Relaxed surfaces of GeSn3Te4 (R3m)

Miller indices refer to the conventional cell with roughly a = 8.8 Å, c = 10.9 Å. A slab's termination, or an adsorbate's site, needn't be the most stable one. Unless it was free, the lattice is the bulk crystal's, which may come from another functional.

A (31-42) slab (6 Ge, 18 Sn and 24 Te atoms), relaxed in r2SCAN+rVV10 with the first 20 atoms held:
48
Lattice="6.2965 0 0 0.4788 20.0187 0 0 0 28.1508" pbc="T T F"
Te 3.255 0.132 12.045
Sn 0.212 0.255 12.105
Te 3.411 10.164 12.056
Ge 0.593 10.446 12.194
Te 0.542 17.152 12.949
Te 0.303 7.079 13.078
Sn 3.535 7.278 13.1
Sn 3.774 17.291 13.093
Te 3.291 4.188 14.036
Te 3.614 14.175 14.024
Sn 0.571 14.298 14.085
Ge 0.473 4.47 14.174
Te 0.423 11.175 14.929
Te 0.183 1.103 15.057
Sn 3.415 1.302 15.079
Sn 3.654 11.315 15.073
Te 3.495 8.199 16.004
Te 3.65 18.231 16.015
Sn 0.451 8.322 16.064
Ge 0.832 18.512 16.153
Te 0.167 4.864 7.156
Sn 3.52 4.971 7.279
Te 3.189 2.167 8.083
Ge 0.407 2.392 8.35
Sn 3.954 19.049 9.292
Te 0.602 19.109 9.253
Sn 0.334 6.023 9.917
Te 3.309 6.133 9.988
Te 3.58 16.208 10.186
Ge 0.816 16.51 10.267
Sn 3.422 3.236 10.893
Te 0.193 3.237 11.051
Te 0.453 13.079 11.262
Sn 3.796 13.16 11.251
Sn 3.573 5.251 16.783
Te 0.258 5.131 16.866
Te 0.53 15.208 17.17
Sn 3.754 15.184 17.226
Sn 0.338 2.201 17.817
Te 3.316 2.173 17.977
Te 3.511 12.227 18.103
Ge 0.707 12.568 18.189
Te 0.614 19.135 18.824
Sn 3.95 19.282 18.762
Sn 0.664 16.114 19.98
Te 3.665 16.16 20.083
Te 0.507 13.148 20.833
Sn 3.872 13.321 20.818

A (10-11) slab (2 Ge, 6 Sn and 8 Te atoms), relaxed in r2SCAN+rVV10 with the first 8 atoms held:
16
Lattice="6.2965 0 0 -0.1197 6.2953 0 0 0 23.7995" pbc="T T F"
Te 6.233 0.063 10.185
Te 3.041 3.194 10.269
Sn 3.001 0.149 10.365
Sn 6.084 3.292 10.365
Te 3.125 0.123 13.434
Te 6.113 3.168 13.434
Sn 2.882 3.351 13.518
Ge 5.943 0.347 13.654
Te 3.183 0.093 7.332
Te 6.145 3.112 7.332
Sn 2.85 3.381 7.301
Ge 5.963 0.327 7.447
Te 6.171 0.123 16.42
Sn 2.869 0.265 16.392
Sn 5.967 3.422 16.392
Te 2.984 3.25 16.554

A (21-34) slab (6 Ge, 18 Sn and 24 Te atoms), relaxed in r2SCAN+rVV10 with the first 16 atoms held:
48
Lattice="6.2965 0 0 -0.2394 19.7959 0 0 0 25.416" pbc="T T F"
Te 2.802 13.969 11.143
Te 3.006 4.082 11.166
Sn 5.845 14.031 11.265
Ge 5.823 4.225 11.445
Te 5.993 6.969 12.134
Te 5.874 16.995 12.069
Sn 2.762 7.116 12.271
Sn 2.642 17.02 12.268
Te 2.921 0.142 13.145
Te 2.886 10.051 13.167
Sn 5.965 0.204 13.267
Ge 5.704 10.193 13.447
Te 5.993 3.168 14.07
Te 5.874 12.938 14.136
Sn 2.762 3.193 14.269
Sn 2.642 13.084 14.273
Te 2.939 2.011 7.205
Te 2.955 11.892 7.271
Sn 5.896 2.154 7.468
Ge 5.694 12.085 7.71
Sn 2.774 4.815 8.284
Sn 2.625 14.692 8.264
Te 5.929 14.744 8.288
Te 6.09 4.868 8.468
Te 2.833 7.961 9.389
Sn 5.794 8.027 9.379
Te 2.825 17.872 9.377
Ge 5.576 18.01 9.526
Sn 2.836 1.034 9.955
Sn 2.696 10.943 10.013
Te 6.075 1.005 10.195
Te 5.939 10.97 10.307
Te 2.868 6.115 15.345
Te 2.859 16.026 15.32
Sn 5.916 6.243 15.351
Ge 5.728 16.258 15.412
Sn 2.632 9.222 15.99
Sn 2.531 19.061 15.964
Te 5.973 9.15 16.104
Te 5.862 18.918 16.155
Ge 5.79 2.497 16.872
Sn 5.791 12.38 17.076
Te 3.031 2.234 17.197
Te 2.784 12.166 17.244
Sn 2.564 15 18.049
Te 5.916 15.208 17.96
Te 6.02 4.931 18.068
Sn 2.661 5.014 18.07

A (11-26) slab (6 Ge, 18 Sn and 24 Te atoms), relaxed in r2SCAN+rVV10 with the first 20 atoms held:
48
Lattice="10.8365 0 0 3.6585 13.4844 0 0 0 25.8458" pbc="T T F"
Te 5.405 1.482 11.023
Te 12.536 8.162 10.968
Sn 10.713 1.374 11.18
Sn 7.13 8.12 11.183
Te 5.405 5.667 11.849
Te 12.603 12.477 11.876
Sn 10.713 5.708 12.035
Ge 7.042 12.401 12.262
Te 8.877 3.33 12.675
Te 5.405 10.135 12.731
Sn 3.472 3.288 12.89
Sn 10.713 10.027 12.887
Te 1.746 0.836 13.557
Te 8.945 7.646 13.584
Sn 7.055 0.876 13.742
Ge 3.384 7.57 13.97
Te 1.746 5.303 14.438
Te 8.877 11.983 14.383
Sn 7.055 5.195 14.595
Sn 3.472 11.94 14.598
Ge 10.821 0.162 7.39
Te 12.933 11.423 7.618
Sn 10.749 4.316 7.863
Te 9.076 2.028 8.572
Sn 3.571 1.858 8.724
Ge 10.741 8.474 8.858
Te 9.123 6.258 9.332
Sn 10.904 12.753 9.41
Te 5.494 13.098 9.405
Sn 3.589 6.288 9.584
Te 1.875 3.919 10.088
Te 9.208 10.379 10.086
Sn 3.407 10.624 10.149
Ge 7.131 3.657 10.548
Te 5.309 2.858 15.194
Te 12.622 9.465 15.292
Sn 6.789 9.688 15.364
Ge 10.402 2.605 15.524
Te 8.86 0.408 16.04
Te 5.136 7.21 16.113
Sn 3.106 0.437 16.22
Sn 10.617 6.729 16.331
Te 8.852 4.484 16.862
Te 5.204 11.557 16.974
Sn 3.061 4.498 17.063
Te 1.287 2.264 17.655
Sn 3.184 8.723 17.815
Te 12.376 6.479 18.652

A (31-42) slab (6 Ge, 18 Sn and 24 Te atoms), relaxed in r2SCAN+rVV10 with the first 16 atoms held:
48
Lattice="6.2965 0 0 0.4788 20.0187 0 0 0 25.4013" pbc="T T F"
Te 0.423 15.061 11.099
Te 0.183 4.988 11.228
Sn 3.415 5.188 11.25
Sn 3.654 15.2 11.243
Te 3.171 2.098 12.185
Te 3.495 12.084 12.174
Sn 0.451 12.207 12.234
Ge 0.354 2.379 12.323
Te 0.303 9.085 13.078
Sn 3.535 9.224 13.222
Te 0.542 19.031 13.207
Sn 3.774 19.23 13.229
Te 3.375 6.108 14.153
Sn 0.332 6.231 14.214
Te 3.53 16.14 14.164
Ge 0.713 16.422 14.303
Te 0.45 16.959 7.312
Sn 3.564 7.035 7.446
Te 0.203 7.204 7.444
Sn 3.816 16.969 7.438
Te 3.314 4.205 8.234
Sn 0.314 4.355 8.316
Te 3.453 14.19 8.264
Ge 0.648 14.433 8.406
Te 0.32 11.032 9.309
Sn 3.441 1.239 9.382
Sn 3.676 11.192 9.377
Te 0.05 1.192 9.563
Ge 0.421 8.353 9.973
Sn 0.572 18.236 10.026
Te 3.283 8.125 10.155
Te 3.611 18.119 10.158
Te 0.176 3.146 15.244
Te 0.378 12.995 15.263
Sn 3.415 3.068 15.392
Sn 3.625 13.053 15.39
Ge 0.592 10.112 15.712
Sn 0.276 0.138 15.953
Te 3.23 0.085 16.112
Te 3.323 10.092 16.077
Sn 3.534 6.883 17.041
Sn 3.752 16.878 17.033
Te 0.473 17 17.04
Te 0.237 7.019 17.137
Ge 0.487 4.357 17.787
Sn 0.632 14.198 17.952
Te 3.211 4.123 18.127
Te 3.573 14.09 18.142

A (11-20) slab (3 Ge, 9 Sn and 12 Te atoms), relaxed in r2SCAN+rVV10 with the first 12 atoms held:
24
Lattice="6.2965 0 0 0.2394 8.9856 0 0 0 27.5018" pbc="T T F"
Te 0.064 2.181 11.474
Sn 3.295 2.37 11.542
Sn 3.415 6.863 11.55
Te 0.183 6.674 11.618
Sn 0.092 0.12 13.751
Te 3.171 4.501 13.751
Ge 0.354 4.814 13.751
Te 3.375 8.968 13.751
Te 0.183 6.674 15.884
Te 0.064 2.181 16.028
Sn 3.295 2.37 15.96
Sn 3.415 6.863 15.952
Te 6.338 2.065 7.286
Sn 3.408 2.207 7.386
Te 3.044 0.024 9.312
Te 3.2 4.441 9.308
Ge 0.261 0.302 9.365
Sn 0.205 4.315 9.353
Ge 0.261 0.302 18.137
Sn 0.205 4.315 18.149
Te 3.044 0.024 18.19
Te 3.2 4.441 18.194
Sn 3.408 2.207 20.115
Te 6.338 2.065 20.216

A (21-31) slab (4 Ge, 12 Sn and 16 Te atoms), relaxed in r2SCAN+rVV10 with the first 16 atoms held:
32
Lattice="6.2965 0 0 0.3591 14.1814 0 0 0 26.8463" pbc="T T F"
Te 0.064 1.41 11.201
Sn 3.295 1.568 11.324
Te 3.291 8.548 11.292
Ge 0.473 8.846 11.389
Te 0.183 5.635 12.734
Sn 3.415 5.836 12.728
Te 3.495 12.794 12.681
Sn 0.451 12.924 12.723
Te 0.303 9.95 13.995
Te 3.171 2.906 14.086
Sn 3.535 10.108 14.118
Ge 0.354 3.204 14.183
Sn 3.295 0.194 15.522
Te 3.375 7.153 15.475
Sn 0.332 7.283 15.518
Te 0.423 14.175 15.528
Te 6.356 2.571 7.191
Sn 3.414 2.673 7.348
Te 3.086 0.049 8.568
Ge 0.31 0.242 8.652
Sn 0.218 4.069 9.78
Te 3.193 4.229 9.858
Te 0.323 11.29 10.057
Sn 3.689 11.34 10.09
Te 0.157 4.23 16.725
Sn 3.505 4.367 16.662
Te 3.408 11.477 16.923
Ge 0.625 11.747 16.975
Sn 0.208 1.328 18.199
Te 3.202 1.449 18.298
Sn 3.766 12.921 19.437
Te 0.403 12.742 19.5

A (21-31) slab (4 Ge, 12 Sn and 16 Te atoms), relaxed in r2SCAN+rVV10 with the first 16 atoms held:
32
Lattice="6.2965 0 0 0.3591 14.1814 0 0 0 24.1646" pbc="T T F"
Te 3.495 12.794 9.934
Te 0.183 5.635 9.987
Sn 3.415 5.836 9.981
Sn 0.451 12.924 9.977
Te 0.303 9.95 11.248
Te 3.171 2.906 11.339
Ge 0.354 3.204 11.436
Sn 3.535 10.108 11.371
Te 3.375 7.153 12.728
Sn 3.295 0.194 12.775
Sn 0.332 7.283 12.771
Te 0.423 14.175 12.782
Te 0.183 4.309 14.042
Te 3.411 11.447 14.133
Sn 3.415 4.467 14.165
Ge 0.593 11.745 14.231
Te 3.244 4.409 7.269
Te 0.329 11.298 7.339
Sn 0.323 4.217 7.388
Sn 3.713 11.312 7.38
Sn 3.365 1.783 8.557
Te 3.323 8.654 8.576
Te 0.058 1.596 8.683
Ge 0.507 8.924 8.671
Sn 0.195 1.299 15.48
Sn 3.524 8.337 15.51
Te 3.196 1.443 15.561
Te 0.226 8.435 15.561
Ge 0.481 5.865 16.463
Sn 3.75 12.907 16.68
Te 0.397 12.742 16.771
Te 3.183 5.708 16.857
